Relaxed point defects in Al2Si2O7 (C2/c)

Each is one defect in a periodic cell, named by the atoms that it adds and removes. Nearby atoms may have rearranged, and its site needn't be the most stable one. Unless it was free, the lattice is the bulk crystal's, which may come from another functional.

One interstitial Mn atom (Al16MnO56Si16, charge +3, atomic moments summing to 3.8 μB), loosely relaxed in r2SCAN:
89
Lattice="-0.0106 -3.828 -8.7464 -6.9103 -7.656 0.0002 -10.3654 3.828 0.0003" pbc="T T T"
Al -4.763 -7.09 -8.593
Al -11.634 -7.047 -8.625
Al -1.296 -3.259 -8.479
O -12.772 -8.156 -7.978
O -13.423 -3.059 -7.962
O -9.971 -6.927 -7.896
O -5.78 -8.273 -7.831
O -16.901 -7.003 -7.774
O -9.122 -4.406 -7.767
O -2.49 -4.308 -7.794
O -6.377 -3.087 -7.805
O -12.313 -5.562 -7.603
O -5.45 -5.612 -7.615
O -8.792 -9.365 -7.534
O -8.928 -1.722 -7.465
Si -5.704 -1.761 -7.05
Si -2.471 -5.677 -6.996
Si -16.17 -5.777 -6.947
Si -9.267 -5.821 -6.938
O -7.766 -6.303 -6.586
Mn -7.767 -3.266 -6.591
O -11.339 -2.296 -6.591
O -4.243 -2.192 -6.577
O -14.669 -6.243 -6.545
Si -6.266 -5.842 -6.213
Si -13.165 -5.742 -6.189
Si -9.884 -1.821 -6.124
Si -2.745 -1.807 -6.136
O -6.66 -1.688 -5.716
O -10.09 -5.567 -5.553
O -3.31 -5.566 -5.576
O -6.681 -9.424 -5.544
O -13.156 -4.381 -5.363
O -6.396 -4.407 -5.417
O -9.141 -3.112 -5.376
O -9.619 -8.129 -5.277
O -12.442 -6.949 -5.322
O -5.577 -6.946 -5.243
O -2.192 -3.059 -5.201
O -9.81 -0.583 -5.151
Al -10.788 -7.049 -4.562
Al -14.238 -3.289 -4.577
Al -10.867 0.629 -4.546
Al -6.461 -0.602 -4.287
Al -6.43 -8.271 -4.172
Al -9.819 -4.379 -4.179
Al -3.074 -4.389 -4.211
Al -6.385 -3.798 -3.736
O -4.474 -3.328 -3.558
O -15.118 -4.575 -3.508
O -8.152 -4.616 -3.473
O -4.745 -0.74 -3.527
O -10.779 -3.145 -3.408
O -11.779 -0.64 -3.408
O -7.475 0.512 -3.407
O -7.517 -7.201 -3.34
O -10.588 -5.849 -3.205
O -7.032 -2.168 -3.236
O -14.058 -2.065 -3.224
O -10.564 1.737 -3.159
Si -14.439 -5.767 -2.598
Si -7.604 -5.849 -2.552
Si -4.173 -1.965 -2.615
Si -10.98 -1.821 -2.594
O -6.046 -5.137 -2.41
O -12.975 -5.222 -2.166
O -2.611 -1.888 -2.178
O -9.457 -1.257 -2.039
Si -7.906 -1.973 -1.859
Si -11.469 -5.725 -1.803
Si -4.544 -5.728 -1.83
Si -11.408 1.863 -1.762
O -5.045 -2.099 -1.232
O -11.821 -2.008 -1.199
O -8.524 1.703 -1.246
O -8.355 -5.927 -1.124
O -3.822 -4.516 -0.982
O -8.013 -3.31 -1.033
O -15.128 -3.223 -1.016
O -7.361 -0.733 -0.952
O -4.587 0.544 -1.018
O -10.728 -4.545 -0.918
O -0.468 -0.758 -0.832
O -11.086 0.502 -0.834
Al -9.132 0.086 -0.693
Al -9.063 -4.423 -0.197
Al -12.507 -0.545 -0.195
Al -5.695 -0.542 -0.228
Al -9.094 3.194 -0.151

One interstitial Mn atom (Al16MnO56Si16, charge +1, atomic moments summing to 3.9 μB), relaxed in r2SCAN:
89
Lattice="-0.0106 -3.828 -8.7464 -6.9103 -7.656 0.0002 -10.3654 3.828 0.0003" pbc="T T T"
Al -11.641 -7.095 -8.567
Al -1.302 -3.309 -8.582
Al -8.221 -3.242 -8.602
Al -4.742 -7.096 -8.544
O -16.9 -6.995 -7.857
O -9.368 -4.353 -7.902
O -12.67 -8.281 -7.826
O -9.954 -6.933 -7.824
O -2.359 -4.448 -7.807
O -13.444 -3.156 -7.819
O -6.577 -3.153 -7.823
O -5.785 -8.289 -7.732
O -8.977 -9.504 -7.557
O -12.287 -5.599 -7.573
O -5.414 -5.578 -7.571
O -8.893 -1.772 -7.6
Si -16.07 -5.893 -6.986
Si -9.349 -5.639 -7
Si -5.873 -1.946 -6.958
Si -12.727 -1.96 -6.948
O -14.591 -6.378 -6.636
O -7.773 -5.995 -6.577
O -11.233 -2.455 -6.565
Mn -7.776 -7.99 -6.474
O -4.415 -2.526 -6.514
Si -13.145 -5.79 -6.175
Si -2.933 -2.069 -6.152
Si -9.734 -1.962 -6.187
Si -6.205 -5.621 -6.131
O -6.557 -9.529 -5.571
O -6.722 -1.736 -5.562
O -10.118 -5.604 -5.547
O -3.212 -5.622 -5.537
O -9.751 -8.303 -5.381
O -12.432 -6.979 -5.299
O -5.595 -6.904 -5.299
O -13.257 -4.461 -5.32
O -9.016 -3.17 -5.322
O -2.116 -3.182 -5.285
O -9.742 -0.635 -5.312
O -6.218 -4.33 -5.236
Al -10.786 -7.111 -4.557
Al -14.279 -3.27 -4.566
Al -10.799 0.511 -4.551
Al -7.367 -3.22 -4.547
Al -6.514 -8.211 -4.177
Al -9.915 -4.408 -4.174
Al -3.009 -4.438 -4.155
Al -6.463 -0.56 -4.196
O -15.194 -4.51 -3.476
O -11.703 -0.721 -3.455
O -4.785 -0.717 -3.479
O -7.512 0.621 -3.479
O -7.515 -7.035 -3.373
O -8.247 -4.502 -3.446
O -10.976 -3.247 -3.447
O -4.034 -3.243 -3.422
O -10.596 -5.9 -3.203
O -14.075 -2.073 -3.195
O -7.148 -2.031 -3.202
O -10.651 1.77 -3.241
Si -14.444 -5.701 -2.616
Si -10.99 -1.915 -2.58
Si -4.086 -1.903 -2.573
Si -7.525 -5.681 -2.548
O -12.951 -5.201 -2.213
O -6.035 -5.179 -2.159
O -9.501 -1.404 -2.195
O -2.605 -1.363 -2.188
Si -11.462 -5.708 -1.801
Si -4.553 -5.723 -1.786
Si -8.005 -1.884 -1.8
Si -1.12 -1.897 -1.818
O -11.844 -2.071 -1.174
O -4.939 -2.063 -1.163
O -8.391 1.776 -1.212
O -8.368 -5.869 -1.134
O -11.507 0.591 -0.97
O -10.727 -4.515 -0.926
O -3.843 -4.54 -0.887
O -14.947 -3.235 -0.933
O -8.006 -3.225 -0.945
O -7.3 -0.686 -0.922
O -0.393 -0.716 -0.935
O -4.587 0.616 -0.931
Al -9.061 -4.394 -0.199
Al -12.524 -0.579 -0.194
Al -5.629 -0.564 -0.205
Al -9.087 3.23 -0.233

One interstitial Mn atom (Al16MnO56Si16, charge -1, atomic moments summing to 2.1 μB), loosely relaxed in r2SCAN:
89
Lattice="-0.0106 -3.828 -8.7464 -6.9103 -7.656 0.0002 -10.3654 3.828 0.0003" pbc="T T T"
Al -4.608 -7.013 -8.572
Al -11.693 -7.072 -8.537
Al -8.223 -3.304 -8.549
Al -1.275 -3.293 -8.537
O -9.314 -4.467 -7.857
O -12.684 -8.276 -7.78
O -9.998 -6.996 -7.843
O -2.371 -4.437 -7.802
O -13.346 -3.118 -7.777
O -6.558 -3.134 -7.845
O -8.977 -9.479 -7.6
O -16.964 -7.267 -7.637
O -12.335 -5.591 -7.541
O -5.327 -5.483 -7.542
O -8.855 -1.84 -7.547
O -5.669 -7.9 -7.418
Si -5.888 -9.576 -7.16
Si -9.27 -5.795 -6.982
Si -5.842 -1.965 -6.941
Si -12.72 -1.904 -6.877
O -14.735 -6.25 -6.671
O -7.753 -6.244 -6.638
O -4.37 -2.512 -6.541
O -11.216 -2.371 -6.491
Si -6.247 -5.773 -6.195
Si -13.285 -5.744 -6.178
Si -2.88 -1.994 -6.163
Si -9.708 -1.905 -6.134
O -6.7 -9.448 -5.628
O -10.123 -5.626 -5.575
O -3.196 -5.603 -5.453
O -6.695 -1.783 -5.534
O -9.845 -8.279 -5.355
O -12.552 -6.948 -5.297
O -13.306 -4.429 -5.275
O -6.353 -4.424 -5.341
O -9.035 -3.162 -5.298
O -2.132 -3.156 -5.275
O -5.601 -6.879 -5.17
O -9.68 -0.647 -5.164
Al -10.866 -7.08 -4.612
Al -7.38 -3.292 -4.56
Al -10.8 0.573 -4.618
Al -14.312 -3.235 -4.448
Al -6.5 -8.253 -4.271
Al -9.987 -4.386 -4.233
Al -6.493 -0.577 -4.183
Al -3.058 -4.42 -4.064
O -7.699 -7.162 -3.572
O -8.34 -4.565 -3.483
O -11.016 -3.214 -3.456
O -4.116 -3.177 -3.466
O -4.814 -0.662 -3.466
O -15.236 -4.554 -3.444
O -11.722 -0.679 -3.415
O -7.541 0.555 -3.394
O -10.69 -5.86 -3.254
O -7.139 -2.111 -3.183
O -10.588 1.745 -3.244
O -14.18 -2.016 -3.081
Si -7.714 -5.856 -2.681
Si -14.509 -5.735 -2.578
Si -10.991 -1.886 -2.576
Si -4.057 -1.847 -2.603
O -6.22 -5.375 -2.238
O -13.019 -5.198 -2.224
O -9.476 -1.45 -2.182
O -2.54 -1.41 -2.243
Si -11.529 -5.686 -1.839
Si -7.993 -1.937 -1.785
Si -1.045 -1.884 -1.829
Si -4.641 -5.675 -1.526
O -8.554 -5.979 -1.24
O -4.823 -1.941 -1.158
O -8.42 1.707 -1.161
O -11.767 -2.03 -1.129
O -10.82 -4.488 -0.965
O -0.349 -0.652 -0.987
O -4.611 0.66 -0.953
O -14.861 -3.348 -0.913
O -8.048 -3.324 -0.95
O -7.281 -0.776 -0.874
O -13.992 -0.614 -0.944
O -11.366 0.65 -0.904
Mn -6.415 -4.615 -0.369
Al -9.196 -4.468 -0.208
Al -5.594 -0.539 -0.179
Al -12.405 -0.526 -0.147
Al -9.073 3.21 -0.15

One interstitial Mn atom (Al16MnO56Si16, charge -3, atomic moments summing to 2 μB), loosely relaxed in r2SCAN:
89
Lattice="-0.0106 -3.828 -8.7464 -6.9103 -7.656 0.0002 -10.3654 3.828 0.0003" pbc="T T T"
Al -8.219 -10.917 -8.565
Al -11.5 -6.999 -8.47
Al -4.704 -7.02 -8.459
O -9.4 -4.224 -8.036
O -16.899 -6.902 -7.916
O -6.658 -3.033 -7.942
O -12.656 -8.171 -7.83
O -5.8 -8.197 -7.787
O -2.297 -4.459 -7.801
O -13.386 -3.161 -7.817
O -9.858 -7.094 -7.694
O -8.941 -9.487 -7.598
O -12.255 -5.56 -7.551
O -8.871 -1.648 -7.627
O -5.178 -5.439 -7.506
Si -5.819 -1.9 -7.058
Si -16.152 -5.761 -7.003
O -4.371 -2.607 -6.9
Si -12.695 -1.964 -6.939
O -14.63 -6.259 -6.737
Mn -7.98 -4.454 -6.678
O -11.205 -2.494 -6.635
Si -8.821 -6.432 -6.446
Si -2.984 -2.006 -6.257
Si -13.192 -5.741 -6.2
Si -9.731 -1.961 -6.244
Si -6.09 -5.329 -6.014
O -8.148 -7.693 -5.699
O -6.522 -9.575 -5.56
O -6.547 -1.769 -5.584
O -3.136 -5.667 -5.529
O -10.074 -5.805 -5.404
O -9.012 -3.155 -5.361
O -9.845 -0.649 -5.352
O -10.44 -8.509 -5.331
O -5.595 -6.818 -5.344
O -13.28 -4.416 -5.338
O -2.24 -3.147 -5.349
O -12.58 -6.912 -5.237
O -5.273 -4.285 -4.874
Al -6.802 -8.041 -4.553
Al -7.02 -3.435 -4.649
Al -14.353 -3.253 -4.576
Al -10.915 0.542 -4.611
Al -10.944 -7.092 -4.478
Al -3.357 -4.338 -4.28
Al -9.828 -4.44 -4.199
Al -6.533 -0.586 -4.194
O -15.249 -4.504 -3.578
O -10.9 -3.254 -3.45
O -11.782 -0.731 -3.531
O -7.614 0.594 -3.494
O -8.173 -4.499 -3.43
O -0.494 -1.955 -3.356
O -7.357 -7.006 -3.253
O -7.145 -2.104 -3.273
O -4.942 -0.606 -3.301
O -3.808 -3.082 -3.175
O -14.131 -2.033 -3.197
O -10.629 -5.874 -3.129
Si -14.524 -5.664 -2.724
Si -10.995 -1.865 -2.661
Si -7.47 -5.644 -2.502
Si -4.083 -1.727 -2.459
O -13.013 -5.209 -2.26
O -9.484 -1.347 -2.309
O -2.653 -1.039 -2.091
O -6.019 -5.074 -2.045
Si -8.014 -1.886 -1.87
Si -1.192 -1.754 -1.891
Si -11.521 -5.655 -1.772
Si -4.534 -5.667 -1.759
O -8.465 1.851 -1.311
O -11.739 -2.018 -1.165
O -8.375 -5.838 -1.139
O -4.939 -2.019 -1.088
O -11.632 0.703 -1.092
O -14.931 -3.216 -0.972
O -8.079 -3.206 -0.988
O -7.265 -0.673 -1.033
O -10.754 -4.476 -0.906
O -0.403 -0.672 -0.931
O -4.656 0.676 -0.899
O -3.795 -4.54 -0.834
Al -16.017 -4.352 -0.257
Al -9.072 -4.394 -0.176
Al -12.454 -0.541 -0.208
Al -5.653 -0.538 -0.143
Al -8.292 0.623 -0.054

One interstitial Mn atom (Al16MnO56Si16, charge +5, atomic moments summing to 3.8 μB), loosely relaxed in r2SCAN:
89
Lattice="-0.0106 -3.828 -8.7464 -6.9103 -7.656 0.0002 -10.3654 3.828 0.0003" pbc="T T T"
Al -4.778 -7.097 -8.589
Al -11.617 -7.015 -8.625
Al -1.3 -3.256 -8.465
O -12.753 -8.134 -7.979
O -9.943 -6.833 -7.938
O -13.435 -3.054 -7.947
O -5.777 -8.288 -7.803
O -2.515 -4.293 -7.785
O -6.421 -3.061 -7.84
O -16.899 -7.043 -7.733
O -8.925 -4.355 -7.66
O -12.322 -5.55 -7.588
O -5.484 -5.609 -7.612
O -8.799 -9.352 -7.522
O -8.868 -1.758 -7.379
Si -5.677 -1.766 -7.104
Si -2.483 -5.668 -6.991
Si -16.186 -5.79 -6.919
Si -9.226 -5.828 -6.888
O -7.778 -6.441 -6.558
Mn -7.775 -3.142 -6.588
O -11.333 -2.272 -6.597
O -4.26 -2.225 -6.561
O -14.683 -6.269 -6.522
Si -6.32 -5.853 -6.231
Si -13.179 -5.76 -6.194
Si -9.91 -1.805 -6.054
Si -2.756 -1.818 -6.135
O -6.715 -1.728 -5.786
O -3.308 -5.564 -5.566
O -6.681 -9.41 -5.516
O -10.095 -5.551 -5.541
O -6.587 -4.352 -5.514
O -9.666 -8.125 -5.287
O -12.475 -6.972 -5.308
O -13.188 -4.4 -5.341
O -9.114 -3.085 -5.342
O -5.604 -6.861 -5.176
O -2.196 -3.047 -5.185
O -9.793 -0.557 -5.112
Al -14.249 -3.257 -4.565
Al -10.809 -7.044 -4.541
Al -10.875 0.646 -4.51
Al -6.482 -0.622 -4.284
Al -9.82 -4.384 -4.151
Al -3.075 -4.385 -4.197
Al -6.452 -8.252 -4.148
Al -6.422 -3.814 -3.746
O -4.508 -3.336 -3.579
O -15.114 -4.579 -3.502
O -8.159 -4.623 -3.454
O -4.762 -0.748 -3.516
O -10.787 -3.133 -3.419
O -11.782 -0.627 -3.396
O -7.482 0.519 -3.379
O -7.568 -7.22 -3.313
O -7.062 -2.161 -3.279
O -10.599 -5.844 -3.194
O -14.042 -2.064 -3.206
O -10.548 1.739 -3.124
Si -14.444 -5.75 -2.553
Si -4.18 -1.989 -2.612
Si -10.999 -1.818 -2.585
Si -7.612 -5.86 -2.532
O -6.049 -5.158 -2.439
O -2.617 -1.935 -2.168
O -12.974 -5.226 -2.141
O -9.471 -1.271 -2.013
Si -7.917 -1.98 -1.883
Si -11.458 -5.705 -1.786
Si -4.551 -5.727 -1.829
Si -11.41 1.85 -1.737
O -5.059 -2.098 -1.229
O -11.848 -2.002 -1.198
O -8.517 1.705 -1.199
O -8.344 -5.918 -1.097
O -3.845 -4.516 -0.969
O -7.969 -3.311 -1.044
O -15.148 -3.233 -1.023
O -7.362 -0.724 -0.993
O -4.595 0.56 -0.991
O -10.712 -4.531 -0.902
O -0.473 -0.773 -0.793
O -11.066 0.491 -0.795
Al -9.123 0.071 -0.679
Al -9.036 -4.401 -0.185
Al -5.705 -0.562 -0.237
Al -12.525 -0.539 -0.193
Al -9.096 3.191 -0.134

One interstitial Mn atom (Al16MnO56Si16, charge -2, atomic moments summing to 1.4 μB), loosely relaxed in r2SCAN:
89
Lattice="-0.0106 -3.828 -8.7464 -6.9103 -7.656 0.0002 -10.3654 3.828 0.0003" pbc="T T T"
Al -4.631 -7.031 -8.592
Al -8.222 -3.302 -8.552
Al -8.165 -10.911 -8.521
Al -11.648 -7.08 -8.531
O -6.562 -3.128 -7.855
O -12.633 -8.29 -7.764
O -9.963 -6.999 -7.835
O -9.302 -4.469 -7.849
O -2.346 -4.454 -7.826
O -13.346 -3.119 -7.784
O -9.13 -9.566 -7.594
O -10.057 0.346 -7.606
O -12.334 -5.6 -7.538
O -5.318 -5.462 -7.542
O -8.848 -1.845 -7.547
O -5.622 -7.873 -7.398
Si -5.957 -9.528 -7.252
Si -9.254 -5.798 -6.975
Si -5.854 -1.976 -6.928
Si -12.72 -1.906 -6.888
O -14.774 -6.226 -6.692
O -7.742 -6.246 -6.631
O -4.43 -2.575 -6.456
O -11.216 -2.372 -6.487
Si -6.232 -5.781 -6.203
Si -13.326 -5.741 -6.195
Si -2.936 -2.033 -6.136
Si -9.711 -1.893 -6.138
O -6.716 -9.434 -5.64
O -10.122 -5.627 -5.575
O -3.195 -5.601 -5.458
O -6.731 -1.77 -5.541
O -9.894 -8.299 -5.358
O -6.366 -4.425 -5.354
O -12.574 -6.94 -5.303
O -13.314 -4.429 -5.277
O -9.046 -3.158 -5.3
O -2.148 -3.169 -5.254
O -5.597 -6.865 -5.147
O -9.681 -0.649 -5.147
Al -10.885 -7.074 -4.619
Al -7.391 -3.301 -4.563
Al -10.802 0.592 -4.637
Al -14.308 -3.227 -4.435
Al -6.501 -8.255 -4.282
Al -9.987 -4.384 -4.231
Al -6.502 -0.566 -4.191
Al -3.065 -4.442 -4.038
O -7.723 -7.179 -3.593
O -8.343 -4.58 -3.501
O -4.115 -3.176 -3.458
O -4.821 -0.657 -3.467
O -15.232 -4.554 -3.444
O -11.005 -3.207 -3.449
O -11.723 -0.676 -3.407
O -7.525 0.573 -3.382
O -10.702 -5.854 -3.26
O -7.14 -2.097 -3.204
O -10.575 1.738 -3.242
O -14.176 -2.022 -3.061
Si -7.725 -5.877 -2.69
Si -14.495 -5.718 -2.562
Si -10.983 -1.875 -2.574
Si -4.048 -1.839 -2.606
O -6.231 -5.392 -2.287
O -2.527 -1.41 -2.256
O -13 -5.189 -2.203
O -9.469 -1.413 -2.202
Si -11.5 -5.665 -1.819
Si -7.99 -1.916 -1.806
Si -1.031 -1.877 -1.827
Si -4.664 -5.673 -1.447
O -8.577 -6.01 -1.268
O -4.8 -1.919 -1.16
O -8.417 1.707 -1.156
O -11.735 -2.03 -1.118
O -8.056 -3.304 -1.01
O -13.955 -0.608 -0.952
O -0.332 -0.645 -0.995
O -10.759 -4.487 -0.948
O -14.816 -3.381 -0.918
O -7.273 -0.764 -0.885
O -11.353 0.658 -0.895
O -4.608 0.671 -0.947
Mn -6.455 -4.621 -0.432
Al -9.085 -4.49 -0.153
Al -5.585 -0.536 -0.182
Al -12.394 -0.522 -0.139
Al -9.07 3.23 -0.135

One interstitial Mn atom (Al16MnO56Si16, atomic moments summing to 3 μB), loosely relaxed in r2SCAN:
89
Lattice="-0.0106 -3.828 -8.7464 -6.9103 -7.656 0.0002 -10.3654 3.828 0.0003" pbc="T T T"
Al -8.2 -10.923 -8.553
Al -11.719 -7.097 -8.562
Al -4.631 -7.032 -8.593
Al -8.224 -3.279 -8.552
Mn -6.873 -7.728 -8.541
O -13.355 -3.13 -7.866
O -12.716 -8.309 -7.82
O -16.9 -7.047 -7.79
O -10.044 -6.984 -7.821
O -9.295 -4.456 -7.846
O -2.32 -4.457 -7.818
O -6.57 -3.172 -7.81
O -9.059 -9.532 -7.603
O -12.435 -5.646 -7.6
O -8.895 -1.802 -7.569
O -5.349 -8.25 -7.471
O -5.351 -5.546 -7.529
Si -9.284 -5.789 -6.98
Si -16.161 -5.863 -6.907
Si -12.698 -1.953 -6.946
Si -5.86 -1.971 -6.937
O -7.741 -6.257 -6.653
O -14.715 -6.512 -6.478
O -11.22 -2.458 -6.525
O -4.4 -2.496 -6.471
Si -13.265 -5.841 -6.179
Si -6.259 -5.73 -6.157
Si -9.734 -1.943 -6.15
Si -2.895 -1.994 -6.148
O -6.687 -9.459 -5.533
O -10.082 -5.626 -5.548
O -3.204 -5.635 -5.543
O -6.72 -1.768 -5.541
O -13.316 -4.485 -5.352
O -9.765 -8.286 -5.328
O -12.462 -6.98 -5.302
O -6.331 -4.409 -5.291
O -9.027 -3.154 -5.29
O -2.135 -3.167 -5.285
O -9.767 -0.622 -5.27
O -5.615 -6.921 -5.234
Al -10.8 -7.099 -4.582
Al -14.297 -3.281 -4.576
Al -10.832 0.55 -4.551
Al -7.378 -3.255 -4.548
Al -6.499 -8.237 -4.191
Al -9.935 -4.405 -4.194
Al -3.043 -4.42 -4.179
Al -6.461 -0.569 -4.198
O -7.591 -7.088 -3.471
O -15.206 -4.531 -3.453
O -8.273 -4.536 -3.454
O -10.988 -3.227 -3.462
O -4.789 -0.692 -3.476
O -4.077 -3.227 -3.438
O -11.746 -0.699 -3.449
O -7.516 0.576 -3.423
O -10.646 -5.88 -3.225
O -14.101 -2.074 -3.211
O -7.149 -2.061 -3.193
O -10.586 1.746 -3.2
Si -7.587 -5.763 -2.598
Si -14.476 -5.725 -2.595
Si -11.011 -1.893 -2.598
Si -4.042 -1.869 -2.607
O -6.085 -5.282 -2.176
O -12.992 -5.178 -2.245
O -9.521 -1.353 -2.237
O -2.538 -1.387 -2.25
Si -11.518 -5.7 -1.833
Si -4.561 -5.727 -1.789
Si -8.044 -1.854 -1.833
Si -1.069 -1.899 -1.799
O -8.46 -5.923 -1.197
O -11.834 -2.057 -1.175
O -4.809 -1.951 -1.161
O -8.38 1.758 -1.166
O -10.823 -4.498 -0.958
O -3.809 -4.515 -0.965
O -8.198 -3.247 -1.031
O -14.926 -3.22 -0.897
O -7.303 -0.73 -0.904
O -0.359 -0.69 -0.937
O -11.448 0.59 -0.945
O -4.636 0.654 -0.935
Al -9.22 -4.471 -0.181
Al -12.511 -0.58 -0.205
Al -5.614 -0.567 -0.185
Al -9.065 3.238 -0.183

One interstitial Mn atom (Al16MnO56Si16, charge +2, atomic moments summing to 4.7 μB), loosely relaxed in r2SCAN:
89
Lattice="-0.0106 -3.828 -8.7464 -6.9103 -7.656 0.0002 -10.3654 3.828 0.0003" pbc="T T T"
Al -11.666 -7.089 -8.568
Al -1.287 -3.314 -8.61
Al -8.212 -3.245 -8.588
Al -4.756 -7.093 -8.537
O -9.378 -4.338 -7.899
O -12.7 -8.263 -7.824
O -16.902 -6.978 -7.846
O -9.933 -6.945 -7.85
O -2.367 -4.408 -7.802
O -6.562 -3.151 -7.817
O -13.455 -3.14 -7.817
O -5.866 -8.266 -7.717
O -8.918 -9.431 -7.59
O -12.292 -5.599 -7.565
O -5.417 -5.583 -7.556
O -8.878 -1.763 -7.588
Si -16.092 -5.878 -6.958
Si -9.37 -5.63 -7.015
Si -12.735 -1.934 -6.953
Si -5.877 -1.93 -6.957
Mn -7.764 -7.976 -6.591
O -14.616 -6.32 -6.586
O -7.777 -5.998 -6.573
O -11.237 -2.406 -6.558
O -4.389 -2.466 -6.536
Si -13.135 -5.78 -6.156
Si -2.906 -2.045 -6.172
Si -9.734 -1.924 -6.181
Si -6.195 -5.616 -6.112
O -6.637 -9.425 -5.551
O -10.129 -5.598 -5.563
O -6.714 -1.742 -5.551
O -3.233 -5.606 -5.542
O -9.657 -8.269 -5.406
O -12.426 -6.984 -5.298
O -5.62 -6.928 -5.281
O -13.224 -4.445 -5.307
O -2.115 -3.163 -5.291
O -9.032 -3.134 -5.302
O -9.732 -0.565 -5.342
O -6.216 -4.329 -5.22
Al -10.768 -7.116 -4.569
Al -14.253 -3.263 -4.563
Al -7.375 -3.217 -4.541
Al -10.816 0.514 -4.529
Al -9.941 -4.394 -4.191
Al -3.014 -4.437 -4.15
Al -6.447 -0.574 -4.185
Al -6.426 -8.249 -4.069
O -7.573 -7.073 -3.5
O -8.265 -4.518 -3.462
O -11.698 -0.719 -3.454
O -4.754 -0.73 -3.498
O -7.512 0.598 -3.473
O -15.142 -4.516 -3.45
O -11.007 -3.252 -3.447
O -4.032 -3.257 -3.399
O -10.594 -5.905 -3.217
O -14.064 -2.075 -3.188
O -7.133 -2.053 -3.179
O -10.61 1.751 -3.206
Si -14.428 -5.736 -2.596
Si -7.554 -5.738 -2.616
Si -11.001 -1.926 -2.572
Si -4.074 -1.908 -2.563
O -6.059 -5.287 -2.195
O -12.949 -5.226 -2.208
O -9.497 -1.468 -2.168
O -2.586 -1.376 -2.19
Si -11.469 -5.736 -1.822
Si -4.556 -5.745 -1.783
Si -7.989 -1.913 -1.776
Si -1.111 -1.913 -1.795
O -8.412 -5.916 -1.199
O -11.867 -2.065 -1.172
O -4.934 -2.06 -1.155
O -8.389 1.761 -1.203
O -10.773 -4.515 -0.95
O -3.884 -4.551 -0.862
O -7.969 -3.259 -0.898
O -14.922 -3.249 -0.917
O -7.298 -0.707 -0.898
O -0.37 -0.709 -0.945
O -11.506 0.584 -0.943
O -4.569 0.599 -0.939
Al -9.126 -4.425 -0.329
Al -12.545 -0.579 -0.184
Al -5.621 -0.563 -0.195
Al -9.064 3.227 -0.219

One interstitial Mn atom (Al16MnO56Si16, charge +4, atomic moments summing to 2.9 μB), loosely relaxed in r2SCAN:
89
Lattice="-0.0106 -3.828 -8.7464 -6.9103 -7.656 0.0002 -10.3654 3.828 0.0003" pbc="T T T"
Al -4.767 -7.101 -8.599
Al -11.616 -7.022 -8.636
Al -1.295 -3.264 -8.47
O -12.755 -8.142 -7.995
O -13.426 -3.055 -7.964
O -9.939 -6.836 -7.949
O -5.774 -8.285 -7.818
O -2.499 -4.301 -7.787
O -6.413 -3.064 -7.84
O -16.895 -7.045 -7.741
O -8.939 -4.349 -7.669
O -12.313 -5.559 -7.604
O -5.469 -5.605 -7.625
O -8.797 -9.356 -7.535
O -8.86 -1.756 -7.387
Si -5.672 -1.762 -7.108
Si -2.475 -5.674 -7.001
Si -16.168 -5.79 -6.934
Si -9.225 -5.826 -6.901
O -7.768 -6.421 -6.58
Mn -7.769 -3.142 -6.594
O -11.323 -2.285 -6.611
O -4.254 -2.211 -6.563
O -14.67 -6.273 -6.545
Si -6.307 -5.85 -6.246
Si -13.173 -5.753 -6.195
Si -9.907 -1.811 -6.065
Si -2.745 -1.807 -6.138
O -6.712 -1.73 -5.79
O -3.3 -5.568 -5.575
O -10.089 -5.548 -5.553
O -6.675 -9.412 -5.532
O -6.571 -4.352 -5.521
O -13.172 -4.397 -5.362
O -9.644 -8.114 -5.304
O -12.457 -6.986 -5.34
O -9.108 -3.087 -5.349
O -5.595 -6.862 -5.196
O -2.192 -3.047 -5.194
O -9.798 -0.566 -5.12
Al -10.804 -7.055 -4.559
Al -14.236 -3.284 -4.573
Al -10.87 0.649 -4.527
Al -6.477 -0.604 -4.283
Al -6.436 -8.258 -4.158
Al -9.819 -4.393 -4.158
Al -3.068 -4.392 -4.21
Al -6.417 -3.818 -3.752
O -4.5 -3.344 -3.588
O -15.124 -4.566 -3.502
O -8.152 -4.636 -3.474
O -4.755 -0.759 -3.534
O -10.771 -3.128 -3.432
O -11.776 -0.63 -3.407
O -7.472 0.519 -3.395
O -7.555 -7.227 -3.325
O -7.054 -2.169 -3.282
O -10.602 -5.85 -3.206
O -14.037 -2.068 -3.219
O -10.548 1.733 -3.136
Si -14.435 -5.754 -2.591
Si -4.175 -1.99 -2.627
Si -10.987 -1.818 -2.596
Si -7.606 -5.869 -2.545
O -6.043 -5.16 -2.447
O -12.974 -5.202 -2.16
O -2.611 -1.932 -2.178
O -9.461 -1.271 -2.023
Si -7.907 -1.986 -1.882
Si -11.472 -5.712 -1.795
Si -4.541 -5.732 -1.838
Si -11.403 1.847 -1.747
O -5.052 -2.107 -1.243
O -11.838 -2.005 -1.211
O -8.503 1.705 -1.213
O -8.339 -5.931 -1.11
O -7.978 -3.328 -1.065
O -3.831 -4.514 -0.988
O -15.137 -3.217 -1.009
O -7.362 -0.748 -0.971
O -4.599 0.562 -0.999
O -10.713 -4.533 -0.917
O -0.461 -0.78 -0.803
O -11.06 0.486 -0.808
Al -9.099 0.07 -0.695
Al -5.699 -0.559 -0.256
Al -9.041 -4.411 -0.203
Al -12.516 -0.545 -0.199
Al -9.084 3.192 -0.151
